Relaxed structures from a DFT study of Ru(chd) adsorbed on Ru/Si-terminated CsCl-type RuSi(110)

They can include metastable forms and reference structures, such as a clean host or a free molecule. Learned potentials proposed many of the starting structures, and made any amorphous part.

A slab (C6H8Ru33Si32), relaxed in rev-vdW-DF2 with the first 32 atoms held:
79
Lattice="10.1525 0 0 -3.3842 9.5719 0 0 0 25" pbc="T T F"
Ru 0.846 1.196 6
Si 3.384 1.196 6
Ru 5.922 1.196 6
Si 8.46 1.196 6
Si 0 3.59 6
Ru 2.538 3.59 6
Si 5.076 3.59 6
Ru 7.614 3.59 6
Ru -0.846 5.982 6
Si 1.692 5.982 6
Ru 4.23 5.982 6
Si 6.768 5.982 6
Si -1.692 8.375 6
Ru 0.846 8.375 6
Si 3.384 8.375 6
Ru 5.922 8.375 6
Si 0 0 8.072
Ru 2.538 0 8.072
Si 5.076 0 8.072
Ru 7.614 0 8.072
Ru -0.846 2.393 8.072
Si 1.692 2.393 8.072
Ru 4.23 2.393 8.072
Si 6.768 2.393 8.072
Si -1.692 4.786 8.072
Ru 0.846 4.786 8.072
Si 3.384 4.786 8.072
Ru 5.922 4.786 8.072
Ru -2.538 7.179 8.072
Si 0 7.179 8.072
Ru 2.538 7.179 8.072
Si 5.076 7.179 8.072
Ru 0.847 1.193 10.097
Ru 5.911 1.2 10.105
Ru 2.526 3.589 10.074
Ru 7.619 3.584 10.084
Ru -0.852 5.987 10.107
Ru 4.247 5.973 10.07
Ru 0.86 8.362 10.093
Ru 5.919 8.385 10.082
Si 3.379 1.191 10.193
Si 8.457 1.195 10.187
Si -0.004 3.585 10.184
Si 5.082 3.598 10.163
Si 1.684 5.969 10.177
Si 6.768 5.979 10.166
Si -1.685 8.384 10.2
Si 3.388 8.379 10.193
Ru 2.544 0.012 12.14
Ru 7.611 0.005 12.134
Ru 9.294 2.396 12.127
Ru 4.211 2.48 12.114
Ru 0.841 4.772 12.127
Ru 5.942 4.781 12.12
Ru 2.56 7.135 12.143
Ru 7.552 7.173 12.119
Si 0.024 0.014 12.249
Si 1.684 2.365 12.24
Si 5.021 7.154 12.25
Si 6.772 2.417 12.303
Si 8.453 4.782 12.303
Si 3.397 4.854 12.27
Si -0.163 7.06 12.324
Si 5.128 0.256 12.358
Ru 1.202 8.222 13.926
H -1.479 7.82 15.001
H 2.803 0.565 15.282
C -0.459 7.935 15.382
C 0.03 9.264 15.52
H 5.298 0.795 15.734
H -0.08 5.855 15.677
C 1.425 9.392 15.765
C 2.145 8.159 15.884
H 3.237 8.218 15.882
C 0.052 6.797 16.235
H 2.112 6.08 16.415
C 1.533 6.991 16.627
H -0.587 6.71 17.133
H 1.623 7.173 17.714

A slab (C6H8Ru33Si32), relaxed in rev-vdW-DF2 with the first 32 atoms held:
79
Lattice="10.1525 0 0 -3.3842 9.5719 0 0 0 25" pbc="T T F"
Ru 0.846 1.196 6
Si 3.384 1.196 6
Ru 5.922 1.196 6
Si 8.46 1.196 6
Si 0 3.59 6
Ru 2.538 3.59 6
Si 5.076 3.59 6
Ru 7.614 3.59 6
Ru -0.846 5.982 6
Si 1.692 5.982 6
Ru 4.23 5.982 6
Si 6.768 5.982 6
Si -1.692 8.375 6
Ru 0.846 8.375 6
Si 3.384 8.375 6
Ru 5.922 8.375 6
Si 0 0 8.072
Ru 2.538 0 8.072
Si 5.076 0 8.072
Ru 7.614 0 8.072
Ru -0.846 2.393 8.072
Si 1.692 2.393 8.072
Ru 4.23 2.393 8.072
Si 6.768 2.393 8.072
Si -1.692 4.786 8.072
Ru 0.846 4.786 8.072
Si 3.384 4.786 8.072
Ru 5.922 4.786 8.072
Ru -2.538 7.179 8.072
Si 0 7.179 8.072
Ru 2.538 7.179 8.072
Si 5.076 7.179 8.072
Ru 0.835 1.2 10.105
Ru 5.923 1.193 10.097
Ru 2.542 3.584 10.084
Ru 7.603 3.588 10.074
Ru -0.829 5.973 10.07
Ru 4.224 5.987 10.107
Ru 0.843 8.385 10.083
Ru 5.935 8.361 10.093
Si 3.38 1.195 10.187
Si 8.456 1.191 10.194
Si 0.006 3.598 10.163
Si 5.072 3.586 10.184
Si 1.692 5.98 10.167
Si 6.76 5.969 10.177
Si -1.689 8.379 10.194
Si 3.392 8.384 10.2
Ru 2.535 0.005 12.134
Ru 7.621 0.012 12.14
Ru 4.218 2.396 12.127
Ru -0.866 2.481 12.114
Ru 0.866 4.781 12.12
Ru 5.918 4.772 12.127
Ru -2.517 7.136 12.143
Ru 2.476 7.173 12.119
Si 5.101 0.014 12.249
Si 6.76 2.365 12.239
Si -0.055 7.154 12.25
Si 1.696 2.417 12.304
Si 3.377 4.782 12.303
Si -1.679 4.854 12.27
Si 4.915 7.062 12.324
Si 0.052 0.257 12.358
Ru 6.279 8.224 13.928
H 3.596 7.825 15.002
H 7.878 0.57 15.275
C 4.616 7.941 15.384
C 5.105 9.27 15.518
H 0.22 0.802 15.73
H 4.995 5.862 15.686
C 6.499 9.399 15.764
H -1.841 8.225 15.887
C 7.219 8.166 15.888
C 5.126 6.806 16.241
H 7.186 6.09 16.426
C 6.606 7.001 16.635
H 4.486 6.721 17.14
H 6.695 7.188 17.722

A slab (C6H8Ru33Si32), relaxed in rev-vdW-DF2 with the first 32 atoms held:
79
Lattice="10.1525 0 0 -3.3842 9.5719 0 0 0 25" pbc="T T F"
Ru 0.846 1.196 6
Si 3.384 1.196 6
Ru 5.922 1.196 6
Si 8.46 1.196 6
Si 0 3.59 6
Ru 2.538 3.59 6
Si 5.076 3.59 6
Ru 7.614 3.59 6
Ru -0.846 5.982 6
Si 1.692 5.982 6
Ru 4.23 5.982 6
Si 6.768 5.982 6
Si -1.692 8.375 6
Ru 0.846 8.375 6
Si 3.384 8.375 6
Ru 5.922 8.375 6
Si 0 0 8.072
Ru 2.538 0 8.072
Si 5.076 0 8.072
Ru 7.614 0 8.072
Ru -0.846 2.393 8.072
Si 1.692 2.393 8.072
Ru 4.23 2.393 8.072
Si 6.768 2.393 8.072
Si -1.692 4.786 8.072
Ru 0.846 4.786 8.072
Si 3.384 4.786 8.072
Ru 5.922 4.786 8.072
Ru -2.538 7.179 8.072
Si 0 7.179 8.072
Ru 2.538 7.179 8.072
Si 5.076 7.179 8.072
Ru 0.864 1.189 10.093
Ru 5.919 1.208 10.075
Ru 2.532 3.594 10.107
Ru 7.618 3.59 10.097
Ru -0.856 5.983 10.082
Ru 4.237 5.98 10.084
Ru 0.86 8.363 10.071
Ru 5.916 8.385 10.105
Si 3.394 1.209 10.178
Si 8.464 1.202 10.193
Si -0.006 3.58 10.2
Si 5.079 3.594 10.183
Si 1.695 5.984 10.166
Si 6.768 5.986 10.187
Si -1.695 8.371 10.194
Si 3.378 8.367 10.163
Ru 4.242 2.402 12.127
Ru 9.297 2.383 12.139
Ru 0.831 4.847 12.119
Ru 5.915 4.796 12.127
Ru 2.549 7.162 12.12
Ru 7.608 7.18 12.134
Ru -0.801 9.567 12.144
Ru 4.142 9.561 12.114
Si 6.792 2.409 12.239
Si 8.455 4.758 12.249
Si 1.749 2.585 12.322
Si 3.385 4.795 12.303
Si 0.005 7.24 12.251
Si 5.054 7.167 12.303
Si 1.631 9.537 12.271
Si 6.546 9.438 12.359
Ru 1.105 0.918 13.93
H 0.583 3.588 14.981
H 8.848 1.973 15.258
C 0.811 2.591 15.371
C -0.281 1.689 15.507
H 2.897 2.925 15.678
H 6.072 9.119 15.733
C 0.061 0.333 15.764
C 1.462 0.065 15.897
H -1.613 8.588 15.905
C 2.047 2.495 16.234
H 3.405 0.791 16.444
C 2.352 1.037 16.642
H 1.912 3.136 17.125
H 2.197 0.901 17.729

A slab (C6H8Ru33Si32), relaxed in rev-vdW-DF2 with the first 32 atoms held:
79
Lattice="10.1525 0 0 -3.3842 9.5719 0 0 0 25" pbc="T T F"
Ru 0.846 1.196 6
Si 3.384 1.196 6
Ru 5.922 1.196 6
Si 8.46 1.196 6
Si 0 3.59 6
Ru 2.538 3.59 6
Si 5.076 3.59 6
Ru 7.614 3.59 6
Ru -0.846 5.982 6
Si 1.692 5.982 6
Ru 4.23 5.982 6
Si 6.768 5.982 6
Si -1.692 8.375 6
Ru 0.846 8.375 6
Si 3.384 8.375 6
Ru 5.922 8.375 6
Si 0 0 8.072
Ru 2.538 0 8.072
Si 5.076 0 8.072
Ru 7.614 0 8.072
Ru -0.846 2.393 8.072
Si 1.692 2.393 8.072
Ru 4.23 2.393 8.072
Si 6.768 2.393 8.072
Si -1.692 4.786 8.072
Ru 0.846 4.786 8.072
Si 3.384 4.786 8.072
Ru 5.922 4.786 8.072
Ru -2.538 7.179 8.072
Si 0 7.179 8.072
Ru 2.538 7.179 8.072
Si 5.076 7.179 8.072
Ru 0.84 1.204 10.105
Ru 5.932 1.193 10.108
Ru 2.545 3.589 10.087
Ru 7.606 3.59 10.079
Ru -0.838 5.979 10.081
Ru 4.224 5.991 10.105
Ru 0.845 8.389 10.079
Ru 5.944 8.366 10.089
Si 3.382 1.198 10.187
Si 8.458 1.186 10.193
Si 0.004 3.593 10.165
Si 5.075 3.59 10.185
Si 1.687 5.975 10.165
Si 6.762 5.976 10.179
Si -1.687 8.387 10.173
Si 3.391 8.379 10.191
Ru 4.221 2.398 12.127
Ru -0.866 2.454 12.115
Ru 0.856 4.771 12.122
Ru 5.92 4.785 12.128
Ru -2.51 7.164 12.142
Ru 2.462 7.172 12.114
Ru 4.247 9.549 12.143
Ru -0.851 9.568 12.13
Si 5.094 0.014 12.244
Si 6.761 2.366 12.243
Si 0.039 0.198 12.345
Si 1.687 2.397 12.301
Si -1.689 4.838 12.257
Si 3.37 4.783 12.305
Si 4.882 7.057 12.345
Si -0.052 7.151 12.263
Ru 6.281 8.075 13.99
H 7.403 0.92 14.818
H 2.942 8.457 14.986
H -0.301 1.149 15.229
H 4.313 6.407 15.29
C 9.324 0.211 15.428
C 4.746 7.399 15.453
C 7.834 0.324 15.641
C 3.766 8.519 15.716
C 6.05 7.447 16.033
C 6.683 8.728 16.023
H 6.6 6.551 16.327
H -2.417 8.833 16.292
H 7.655 0.905 16.566
H 3.311 8.358 16.712
